Relaxed structures from a DFT study of these cases:
- H2 adsorbed on methylated amorphous SiO2 (a model of SiOCH), with 2.8 Si-CH3 and 1.4 OH per nm², carrying the product of O-H* + Ru(cymene)(chd) → O-Ru(cymene)(chd·H)*
- the reaction Ru(cymene)(chd·H)* + H2 → RuH(cymene)* + chd·H2 on methylated amorphous SiO2 (a model of SiOCH), with 2.8 Si-CH3 and 1.4 OH per nm², carrying the product of O-H* + Ru(cymene)(chd) → O-Ru(cymene)(chd·H)*
- the reaction Ru(cymene)(chd·H)* + H2 → RuH(cymene)(chd·H)* + H* (with that H on an atom that held the fragment) on methylated amorphous SiO2 (a model of SiOCH), with 2.8 Si-CH3 and 1.4 OH per nm², carrying the product of O-H* + Ru(cymene)(chd) → O-Ru(cymene)(chd·H)*
- the reaction Ru(cymene)(chd·H)* + H2 → Ru(chd·H)(H2)* + cymene (with further changes of bonds) on methylated amorphous SiO2 (a model of SiOCH), with 2.8 Si-CH3 and 1.4 OH per nm², carrying the product of O-H* + Ru(cymene)(chd) → O-Ru(cymene)(chd·H)*

They can include metastable forms and reference structures, such as a clean host or a free molecule. Learned potentials proposed many of the starting structures, and made any amorphous part.

A slab (C20H42O56RuSi29), relaxed in r2SCAN+rVV10 with the first 34 atoms held:
148
Lattice="12.0481 0 0 -0.1842 12.0409 0 0 0 30" pbc="T T F"
H 6.495 8.504 6
H 1.397 2.37 6.221
H 5.891 4.253 6.189
H 11.44 11.547 6.236
O 0.269 11.59 6.618
O 0.771 2.226 6.933
O 8.161 3.645 7.092
H 10.634 4.226 7.212
Si 6.606 3.958 7.436
Si 6.571 8.685 7.449
Si 0.771 0.764 7.654
O 7.192 10.182 7.744
H 2.94 4.14 7.884
Si 9.444 3.98 8.027
O 5.941 2.668 8.148
O 7.549 7.546 8.092
O 5.076 8.57 8.086
O 2.237 0.405 8.21
O 6.488 5.182 8.481
O 9.145 0.083 8.704
O 11.695 0.874 8.784
O 9.067 5.368 8.81
O 3.884 10.753 8.875
O 9.703 2.679 8.951
Si 7.654 6.183 8.968
Si 7.948 10.878 9
Si 3.326 0.06 9.346
Si 10.2 1.178 9.301
Si 4.285 9.267 9.312
O 8.806 9.659 9.647
O 2.968 8.441 9.835
O 6.863 11.426 10.101
O 5.329 9.28 10.562
O 2.308 11.819 10.685
Si 3.021 4.291 9.333
O 3.036 5.889 9.451
O 4.48 1.159 9.664
Si 5.377 2.509 9.674
O 4.386 3.734 9.997
O 1.802 3.615 10.168
O 7.29 6.475 10.505
Si 2.859 7.015 10.563
O 6.56 2.628 10.802
O 10.321 1.076 10.909
Si 9.187 9.486 11.219
O 1.412 6.777 11.257
O 10.648 10.066 11.498
O 11.739 3.205 11.581
O 4.138 7.023 11.574
Si 1.304 3.305 11.682
O 9.017 7.965 11.72
Si 7.077 11.465 11.714
O 9.069 3.122 11.931
Si 7.668 7.091 11.937
Si 4.971 8.39 11.91
Si 10.487 2.271 11.998
Si 7.593 2.402 12.041
Si 2.002 0.301 12.126
O 7.932 0.834 12.061
O 8.133 10.326 12.102
O 2.014 1.935 12.223
O 0.297 11.884 12.317
O 6.408 7.961 12.516
O 1.662 4.576 12.661
Si 1.133 6.122 12.717
O 5.834 11.291 12.736
Si 11.424 10.653 12.788
O 3.988 9.226 12.876
O 7.961 5.929 12.996
O 0.335 9.407 13.193
O 2.731 11.584 13.228
O 11.65 6.169 13.264
O 10.799 1.777 13.493
O 7.048 2.745 13.53
O 1.897 7.166 13.72
H 9.212 3.895 13.807
Si 3.352 10.268 13.939
O 10.431 11.232 13.936
Si 1.123 8.505 14.273
Si 5.942 11.256 14.398
Si 8.441 5.802 14.544
H 7.068 9.124 14.531
Si 10.375 0.687 14.656
O 9.115 4.32 14.672
H 8.248 10.411 14.726
O 8.77 1.012 14.813
Si 11.221 6.554 14.82
Si 7.383 1.86 14.898
O 9.634 6.886 14.852
O 2.265 9.479 14.866
O 4.508 10.725 14.948
O 6.224 0.719 14.957
C 7.24 10.098 14.99
H 1.184 0.941 15.059
H 2.924 0.967 15.294
O -0.017 7.925 15.267
H 6.15 5.606 15.393
H 1.757 3.227 15.537
H 11.458 4.259 15.612
C 7.049 6.144 15.695
H 6.825 7.212 15.671
C 1.966 1.098 15.805
O 11.138 0.808 16.021
C 11.735 5.243 15.983
H 0.769 5.274 16.126
H 7.158 9.989 16.073
H 6.417 3.59 16.33
C 1.893 2.519 16.359
C 7.186 2.828 16.45
H 9.602 10.03 16.519
H 7.291 5.875 16.724
H 2.252 11.183 16.731
H 2.859 2.748 16.824
H 8.111 3.307 16.765
C 1.892 0.064 16.904
H 8.403 0.118 16.913
H 11.87 2.729 16.946
H 11.266 5.377 16.961
H 11.649 8.813 17.094
H 6.848 2.146 17.231
H 2.188 9.171 17.339
C 0.804 2.697 17.415
C 10.107 10.259 17.449
Ru 11.709 11.818 17.743
H 1.374 7.684 17.825
C 11.289 9.581 17.761
H 0.944 3.649 17.938
C 8.272 11.942 17.977
C 1.764 0.507 18.244
C 1.974 8.523 18.187
H 7.425 11.296 18.232
C 9.559 11.27 18.313
C 0.855 1.584 18.427
H 8.351 0.836 18.527
H 2.918 8.115 18.552
C 0.008 9.991 18.885
H 2.011 12.008 19.08
C 1.262 9.264 19.313
H 0.598 1.847 19.451
C 10.269 11.621 19.465
H 1.95 10.009 19.728
C 11.533 11.029 19.718
H 10.073 0.36 20.115
H 0.196 7.536 20.079
C 0.897 8.291 20.443
H 0.076 11.369 20.564
H 1.79 7.777 20.804
H 0.432 8.806 21.285

A slab (C14H34O56RuSi29), relaxed in r2SCAN+rVV10 with the first 34 atoms held:
134
Lattice="12.0481 0 0 -0.1842 12.0409 0 0 0 30" pbc="T T F"
H 6.495 8.504 6
H 1.397 2.37 6.221
H 5.891 4.253 6.189
H 11.44 11.547 6.236
O 0.269 11.59 6.618
O 0.771 2.226 6.933
O 8.161 3.645 7.092
H 10.634 4.226 7.212
Si 6.606 3.958 7.436
Si 6.571 8.685 7.449
Si 0.771 0.764 7.654
O 7.192 10.182 7.744
H 2.94 4.14 7.884
Si 9.444 3.98 8.027
O 5.941 2.668 8.148
O 7.549 7.546 8.092
O 5.076 8.57 8.086
O 2.237 0.405 8.21
O 6.488 5.182 8.481
O 9.145 0.083 8.704
O 11.695 0.874 8.784
O 9.067 5.368 8.81
O 3.884 10.753 8.875
O 9.703 2.679 8.951
Si 7.654 6.183 8.968
Si 7.948 10.878 9
Si 3.326 0.06 9.346
Si 10.2 1.178 9.301
Si 4.285 9.267 9.312
O 8.806 9.659 9.647
O 2.968 8.441 9.835
O 6.863 11.426 10.101
O 5.329 9.28 10.562
O 2.308 11.819 10.685
Si 3.017 4.299 9.331
O 3.018 5.894 9.468
O 4.473 1.163 9.661
Si 5.368 2.514 9.672
O 4.384 3.745 9.99
O 1.802 3.606 10.154
O 7.309 6.461 10.518
Si 2.851 7.023 10.579
O 6.527 2.624 10.822
O 10.324 1.086 10.901
Si 9.205 9.482 11.21
O 1.408 6.792 11.287
O 11.722 3.263 11.532
O 10.686 10.023 11.468
O 4.134 7.033 11.588
Si 1.291 3.318 11.666
O 9.026 7.967 11.716
Si 7.096 11.468 11.716
O 9.034 3.164 11.848
Si 10.459 2.336 11.922
Si 4.976 8.398 11.917
Si 7.583 2.412 12.04
Si 7.684 7.09 11.951
Si 1.998 0.298 12.129
O 7.938 0.847 12.062
O 8.172 10.344 12.094
O 1.965 1.933 12.212
O 0.311 11.835 12.327
O 6.414 7.959 12.517
O 1.676 4.576 12.649
Si 1.155 6.125 12.75
Si 11.422 10.614 12.779
O 5.867 11.276 12.751
O 3.99 9.25 12.874
O 8.021 5.968 13.038
O 0.272 9.363 13.286
O 2.733 11.62 13.258
O 10.736 1.83 13.407
O 11.696 6.144 13.358
O 7.1 2.753 13.553
O 1.931 7.176 13.737
H 9.233 3.872 13.767
Si 3.36 10.287 13.946
O 10.374 11.239 13.851
Si 1.134 8.486 14.335
Si 5.969 11.257 14.417
Si 10.361 0.7 14.517
O 9.197 4.289 14.638
Si 8.515 5.773 14.578
H 7.054 9.116 14.707
H 8.27 10.388 14.728
O 6.239 0.735 14.949
O 8.801 0.999 14.859
Si 7.416 1.855 14.922
Si 11.311 6.487 14.941
O 2.269 9.503 14.877
O 9.72 6.809 14.982
O 4.52 10.742 14.952
C 7.266 10.128 15.055
H 1.797 2.016 15.28
H 6.229 5.475 15.389
O 0.075 7.861 15.393
H 3.004 3.299 15.454
H 3.504 1.618 15.572
O 11.369 0.864 15.725
H 11.502 4.158 15.736
C 7.098 6.049 15.715
H 6.827 7.107 15.696
C 2.699 2.316 15.819
H 0.924 5.103 16.046
C 11.879 5.131 16.051
H 7.242 10.133 16.148
H 2.456 11.788 16.403
C 7.277 2.774 16.505
H 6.371 3.379 16.544
H 8.14 3.404 16.698
H 7.33 5.783 16.746
H 11.558 5.312 17.08
H 1.146 9.844 17.203
H 7.21 2.022 17.295
C 2.442 2.372 17.322
C 1.861 11.894 17.3
Ru 11.832 0.18 17.496
H 1.702 3.16 17.511
H 10.087 11.853 17.746
H 4.106 3.692 17.764
C 1.102 10.77 17.765
C 1.85 1.102 17.876
H 4.488 1.971 17.914
C 3.719 2.725 18.095
H 11.388 8.94 18.608
C 0.911 1.176 18.968
C 0.319 10.806 18.959
H 3.54 2.779 19.17
H 0.651 2.154 19.361
C 11.667 9.578 19.447
C 0.342 0.023 19.578
H 10.765 9.835 20
H 0.277 9.004 20.106
H 11.71 0.134 20.412

A slab (C14H34O56RuSi29), relaxed in r2SCAN+rVV10 with the first 34 atoms held:
134
Lattice="12.0481 0 0 -0.1842 12.0409 0 0 0 30" pbc="T T F"
H 6.495 8.504 6
H 1.397 2.37 6.221
H 5.891 4.253 6.189
H 11.44 11.547 6.236
O 0.269 11.59 6.618
O 0.771 2.226 6.933
O 8.161 3.645 7.092
H 10.634 4.226 7.212
Si 6.606 3.958 7.436
Si 6.571 8.685 7.449
Si 0.771 0.764 7.654
O 7.192 10.182 7.744
H 2.94 4.14 7.884
Si 9.444 3.98 8.027
O 5.941 2.668 8.148
O 7.549 7.546 8.092
O 5.076 8.57 8.086
O 2.237 0.405 8.21
O 6.488 5.182 8.481
O 9.145 0.083 8.704
O 11.695 0.874 8.784
O 9.067 5.368 8.81
O 3.884 10.753 8.875
O 9.703 2.679 8.951
Si 7.654 6.183 8.968
Si 7.948 10.878 9
Si 3.326 0.06 9.346
Si 10.2 1.178 9.301
Si 4.285 9.267 9.312
O 8.806 9.659 9.647
O 2.968 8.441 9.835
O 6.863 11.426 10.101
O 5.329 9.28 10.562
O 2.308 11.819 10.685
Si 3.013 4.297 9.331
O 3.008 5.892 9.471
O 4.473 1.164 9.663
Si 5.367 2.515 9.671
O 4.382 3.746 9.99
O 1.801 3.596 10.151
O 7.303 6.463 10.515
Si 2.846 7.024 10.581
O 6.532 2.632 10.815
O 10.327 1.087 10.902
Si 9.204 9.48 11.212
O 1.403 6.795 11.291
O 11.725 3.259 11.544
O 10.687 10.014 11.473
O 4.131 7.033 11.585
Si 1.294 3.314 11.666
O 9.021 7.965 11.717
Si 7.097 11.472 11.715
Si 10.466 2.327 11.934
O 9.041 3.159 11.868
Si 7.677 7.091 11.948
Si 4.974 8.397 11.914
O 7.942 0.851 12.047
Si 7.582 2.414 12.037
Si 1.998 0.293 12.13
O 8.169 10.344 12.094
O 1.965 1.927 12.214
O 0.314 11.824 12.334
O 6.411 7.96 12.518
O 1.687 4.575 12.642
Si 1.155 6.122 12.754
Si 11.423 10.602 12.787
O 5.87 11.295 12.756
O 3.996 9.255 12.868
O 8.004 5.962 13.031
O 0.269 9.353 13.299
O 2.734 11.617 13.262
O 10.753 1.817 13.42
O 11.697 6.118 13.364
O 7.076 2.749 13.544
H 9.233 3.886 13.742
O 1.926 7.171 13.743
O 10.365 11.238 13.842
Si 3.358 10.279 13.946
Si 1.129 8.48 14.355
Si 5.963 11.272 14.42
Si 10.336 0.687 14.518
O 9.181 4.284 14.621
Si 8.506 5.771 14.569
H 7.027 9.127 14.719
H 8.263 10.379 14.724
O 8.764 0.969 14.806
Si 7.403 1.856 14.911
Si 11.298 6.473 14.94
O 2.288 9.479 14.876
O 6.21 0.749 14.969
O 9.71 6.811 14.96
O 4.519 10.739 14.952
H 3.046 1.837 15.115
C 7.257 10.138 15.059
H 1.363 2.385 15.209
H 2.69 3.557 15.158
H 6.226 5.481 15.414
O 0.075 7.831 15.4
C 2.38 2.586 15.551
C 7.103 6.053 15.722
H 6.836 7.112 15.706
O 11.216 0.903 15.823
H 11.442 4.149 15.775
H 0.867 5.087 16.1
C 11.823 5.124 16.078
H 7.237 10.149 16.151
H 11.734 10.535 16.151
H 3.216 0.022 16.408
C 7.357 2.773 16.501
H 6.54 3.488 16.552
H 8.296 3.29 16.686
H 7.355 5.788 16.75
Ru 0.208 11.86 16.911
C 2.462 2.585 17.079
H 11.48 5.331 17.095
C 2.479 0.033 17.203
H 4.57 2.087 17.158
H 4.235 3.821 17.16
H 7.202 2.032 17.289
H 2.333 9.919 17.383
C 3.895 2.856 17.542
H 1.812 3.38 17.46
C 1.97 1.294 17.678
C 1.909 10.833 17.775
H 0.435 8.697 18.442
C 0.94 1.256 18.611
H 3.974 2.87 18.631
C 0.826 10.786 18.677
H 0.441 2.173 18.903
C 0.202 12.032 19.001
C 0.277 9.487 19.175
H 11.255 9.567 19.366
H 11.344 12.013 19.598
H 0.768 9.198 20.109
